Relaxed surfaces of CaPd4Ga3 (P63/mmc)

Miller indices refer to the conventional cell with roughly a = 4.3 Å, c = 16.4 Å. A slab's termination, or an adsorbate's site, needn't be the most stable one. Unless it was free, the lattice is the bulk crystal's, which may come from another functional.

A (0001) slab (2 Ca, 6 Ga and 8 Pd atoms), relaxed in r2SCAN with the first 6 atoms held:
16
Lattice="4.3309 0 0 -2.1655 3.7507 0 0 0 29.8264" pbc="T T F"
Ga 0 2.5 11.898
Pd 0 0 12.444
Ca 2.165 1.25 14.09
Pd 0 0 15.736
Ga 0 2.5 16.282
Pd 2.165 1.25 17.359
Pd 0 0 7.596
Ga 2.165 1.25 8.024
Pd 0 2.5 9.073
Ga 0 0 9.995
Pd 2.165 1.25 10.819
Ga 0 0 18.204
Pd 0 2.5 19.002
Ga 2.165 1.25 20.171
Pd 0 0 20.682
Ca 0 2.5 22.213

A (0001) slab (4 Ca, 12 Ga and 16 Pd atoms), relaxed in r2SCAN:
32
Lattice="4.3309 0 0 0 7.5014 0 0 0 31.4726" pbc="T T F"
Ca 2.165 1.232 7.71
Pd 0 7.49 9.18
Pd 2.165 3.755 9.251
Ga 0 2.516 9.626
Ga 2.165 6.238 9.659
Pd 2.165 1.255 10.824
Pd 0 5.015 10.764
Ga 0 0.017 11.642
Ga 2.165 3.74 11.679
Pd 2.165 6.24 12.445
Pd 0 2.512 12.471
Ga 0 5.001 13.527
Ga 2.165 1.247 13.573
Pd 2.165 3.752 14.14
Pd 0 7.498 14.102
Ca 0 2.501 15.744
Ca 2.165 6.252 15.729
Pd 0 0.002 17.332
Pd 2.165 3.747 17.37
Ga 2.165 1.25 17.945
Ga 0 4.998 17.899
Pd 0 2.49 19.028
Pd 2.165 6.263 19.001
Ga 2.165 3.767 19.831
Ga 0 7.491 19.794
Pd 0 5.006 20.649
Pd 2.165 1.264 20.709
Ga 0 2.487 21.814
Ga 2.165 6.267 21.847
Pd 0 0.004 22.222
Pd 2.165 3.74 22.293
Ca 0 4.983 23.763

A (10-16) slab (10 Ca, 30 Ga and 40 Pd atoms), relaxed in r2SCAN:
80
Lattice="4.3309 0 0 0 27.8769 0 0 0 26.6755" pbc="T T F"
Ga 0 26.867 7.618
Ca 2.165 1.558 8.44
Pd 0 24.411 8.354
Pd 2.165 26.306 8.605
Ga 2.165 7.86 8.793
Ga 0 21.75 8.843
Ga 2.165 4.937 8.865
Ga 2.165 10.926 9.032
Pd 0 12.212 9.04
Pd 0 9.327 9.093
Pd 2.165 17.414 9.105
Pd 0 3.616 9.169
Pd 0 6.468 9.184
Ca 2.165 14.348 9.208
Ga 2.165 23.875 9.519
Pd 0 19.402 9.787
Ga 0 16.71 10.169
Pd 2.165 21.343 10.299
Ca 0 26.284 10.693
Ga 0 1.757 10.906
Pd 0 23.249 10.885
Pd 2.165 9.243 10.997
Ga 2.165 18.844 11.027
Pd 2.165 0.446 11.239
Pd 2.165 3.372 11.235
Pd 2.165 6.325 11.249
Ga 0 4.856 11.275
Ga 0 7.968 11.315
Pd 0 14.37 11.263
Ca 0 11.29 11.585
Pd 2.165 16.316 11.882
Ga 0 20.909 11.916
Ga 2.165 13.695 12.515
Pd 0 18.233 12.583
Ca 2.165 23.204 12.875
Pd 2.165 20.175 13.091
Ga 2.165 26.572 13.135
Pd 0 0.348 13.291
Ga 2.165 1.827 13.338
Pd 0 6.316 13.262
Ga 0 15.766 13.338
Pd 0 3.306 13.385
Pd 0 25.215 13.414
Ga 2.165 4.96 13.541
Pd 2.165 11.356 13.584
Ca 2.165 8.327 13.801
Pd 0 13.298 14.092
Ga 2.165 17.837 14.16
Ga 0 10.622 14.76
Pd 2.165 15.215 14.794
Ca 0 20.242 15.091
Pd 2.165 0.283 15.441
Pd 2.165 3.209 15.436
Pd 0 17.161 15.413
Ga 0 23.563 15.36
Pd 2.165 25.206 15.427
Ga 0 26.676 15.4
Ga 2.165 12.687 15.649
Pd 2.165 22.288 15.679
Ga 0 1.898 15.769
Pd 0 8.283 15.791
Ca 0 5.247 15.982
Pd 2.165 10.188 16.376
Ga 0 14.821 16.506
Pd 0 12.13 16.888
Ga 2.165 7.657 17.156
Pd 0 0.039 17.507
Ca 2.165 17.183 17.467
Pd 0 25.064 17.491
Pd 2.165 14.117 17.57
Pd 0 19.32 17.635
Ga 2.165 20.605 17.643
Pd 0 22.204 17.582
Ga 0 9.781 17.833
Ga 2.165 26.595 17.81
Ga 2.165 23.671 17.883
Pd 2.165 5.225 18.071
Ca 2.165 2.097 18.235
Pd 0 7.12 18.322
Ga 0 4.665 19.057

A (11-20) slab (10 Ca, 30 Ga and 40 Pd atoms), relaxed in r2SCAN:
80
Lattice="7.5014 0 0 0 16.4526 0 0 0 23.6818" pbc="T T F"
Ca 2.508 4.113 7.334
Ca 4.993 12.339 7.334
Ga 0 0 7.383
Ga 0 8.226 7.383
Ga 4.997 1.709 7.546
Pd 7.442 2.466 7.504
Pd 7.442 5.76 7.504
Ga 4.997 6.518 7.546
Ga 2.504 9.935 7.546
Pd 0.06 10.693 7.504
Pd 0.06 13.986 7.504
Ga 2.504 14.744 7.546
Pd 2.492 0.87 7.672
Pd 2.492 7.357 7.672
Pd 5.01 9.096 7.672
Pd 5.01 15.583 7.672
Ga 1.214 1.946 9.611
Ca 6.251 4.113 9.602
Ga 1.214 6.28 9.611
Ga 6.287 10.172 9.611
Ca 1.25 12.339 9.602
Ga 6.287 14.506 9.611
Pd 3.741 2.524 9.654
Pd 3.741 5.702 9.654
Pd 3.761 10.75 9.654
Pd 3.761 13.929 9.654
Ga 3.751 0 9.761
Pd 6.238 0.849 9.803
Pd 6.238 7.377 9.803
Ga 3.751 8.226 9.761
Pd 1.264 9.075 9.803
Pd 1.264 15.604 9.803
Ga 0 0 11.841
Pd 2.521 0.93 11.841
Ga 4.999 2.034 11.841
Pd 0.037 2.489 11.841
Ca 2.492 4.113 11.841
Pd 0.037 5.737 11.841
Ga 4.999 6.192 11.841
Pd 2.521 7.296 11.841
Ga 0 8.226 11.841
Pd 4.98 9.157 11.841
Ga 2.502 10.261 11.841
Pd 7.465 10.716 11.841
Ca 5.009 12.339 11.841
Pd 7.465 13.963 11.841
Ga 2.502 14.418 11.841
Pd 4.98 15.522 11.841
Ga 3.751 0 13.921
Pd 6.238 0.849 13.879
Pd 6.238 7.377 13.879
Ga 3.751 8.226 13.921
Pd 1.264 9.075 13.879
Pd 1.264 15.604 13.879
Pd 3.741 2.524 14.027
Pd 3.741 5.702 14.027
Pd 3.761 10.75 14.027
Pd 3.761 13.929 14.027
Ga 1.214 1.946 14.071
Ca 6.251 4.113 14.079
Ga 1.214 6.28 14.071
Ga 6.287 10.172 14.071
Ca 1.25 12.339 14.079
Ga 6.287 14.506 14.071
Pd 2.492 0.87 16.01
Pd 2.492 7.357 16.01
Pd 5.01 9.096 16.01
Pd 5.01 15.583 16.01
Ga 4.997 1.709 16.136
Ga 4.997 6.518 16.136
Ga 2.504 9.935 16.136
Ga 2.504 14.744 16.136
Pd 7.442 2.466 16.178
Pd 7.442 5.76 16.178
Pd 0.06 10.693 16.178
Pd 0.06 13.986 16.178
Ga 0 0 16.299
Ca 2.508 4.113 16.348
Ga 0 8.226 16.299
Ca 4.993 12.339 16.348

A (10-15) slab (10 Ca, 30 Ga and 40 Pd atoms), relaxed in r2SCAN with the first 28 atoms held:
80
Lattice="4.3309 0 0 2.1655 24.9475 0 0 0 26.7699" pbc="T T F"
Ga 4.331 5.824 11.22
Pd 4.331 12.477 11.22
Pd 2.165 17.468 11.222
Ga 2.165 8.031 11.839
Pd 4.331 3.584 12.458
Ga 4.331 10.238 12.459
Pd 4.331 23.541 12.457
Ca 4.331 0.619 12.87
Pd 2.165 5.594 12.854
Pd 4.331 20.591 12.886
Ga 2.165 22.241 12.871
Ga 2.165 19.095 13.076
Pd 4.331 7.648 13.298
Ca 2.165 12.623 13.282
Ga 2.165 15.948 13.281
Pd 4.331 17.598 13.266
Ga 2.165 3.005 13.693
Pd 2.165 9.658 13.694
Pd 4.331 14.648 13.695
Ga 4.331 5.211 14.313
Pd 2.165 0.765 14.932
Ga 2.165 7.418 14.933
Pd 2.165 20.722 14.931
Pd 4.331 2.775 15.327
Ga 4.331 19.422 15.345
Ca 4.331 22.747 15.344
Pd 2.165 17.772 15.36
Ga 4.331 16.275 15.55
Pd 4.331 9.26 7.505
Ga 4.331 15.727 7.669
Pd 2.165 4.084 7.82
Ga 4.331 2.813 7.923
Ca 4.331 6.226 7.862
Ga 2.165 24.674 7.916
Pd 2.165 1.207 8.09
Pd 2.165 11.2 8.068
Ca 2.165 18.326 8.269
Ga 2.165 21.735 8.279
Pd 4.331 23.301 8.413
Pd 4.331 13.336 8.515
Ga 2.165 8.645 8.601
Pd 2.165 15.275 8.695
Pd 4.331 20.433 8.709
Ga 4.331 10.837 9.332
Pd 2.165 6.429 9.928
Ga 2.165 13.014 9.865
Pd 4.331 1.311 10.008
Ga 2.165 0.058 10.391
Ca 2.165 3.393 10.446
Pd 4.331 8.426 10.412
Pd 2.165 23.369 10.482
Ga 4.331 21.903 10.634
Ga 4.331 18.763 10.673
Ca 4.331 15.431 10.819
Pd 2.165 20.398 10.796
Pd 2.165 10.461 10.918
Pd 2.165 4.83 15.739
Ca 4.331 9.874 15.702
Pd 2.165 14.822 15.681
Ga 4.331 13.198 15.77
Ga 4.331 0.187 16.15
Pd 4.331 6.853 16.208
Pd 2.165 11.947 16.154
Ga 2.165 2.402 16.818
Pd 4.331 17.778 17.421
Ga 4.331 4.679 17.547
Pd 2.165 22.903 17.504
Pd 4.331 24.887 17.749
Pd 4.331 14.899 17.764
Ga 2.165 16.463 17.874
Ca 2.165 19.813 17.89
Pd 4.331 2.083 18.107
Pd 4.331 12.048 18.073
Ga 2.165 10.442 18.232
Ca 2.165 7.042 18.297
Pd 4.331 9.176 18.329
Ga 2.165 13.525 18.253
Ga 4.331 22.192 18.43
Pd 2.165 4.013 18.624
Ga 2.165 24.804 19.112
